Relaxed crystal structures

CsErZnTe3 (Cmcm), relaxed in r2SCAN:
{"group": "Cmcm", "cell": {"a": 4.389, "b": 17.109, "c": 11.624}, "sites": [["Cs", "4c", 0, 0.2543, 0.25], ["Er", "4a", 0, 0, 0], ["Zn", "4c", 0, 0.538, 0.25], ["Te", "4c", 0, 0.9421, 0.25], ["Te", "8f", 0, 0.3812, 0.5572]]}

K4ZnBi2 (C2221), relaxed in r2SCAN:
{"group": "C222_1", "cell": {"a": 6.284, "b": 10.556, "c": 17.325}, "sites": [["K", "4a", 0.1104, 0, 0], ["K", "4b", 0, -0.0025, 0.25], ["K", "8c", 0.0991, 0.3357, 0.8973], ["Zn", "4b", 0, 0.3335, 0.25], ["Bi", "8c", 0.1077, 0.3258, 0.108]]}
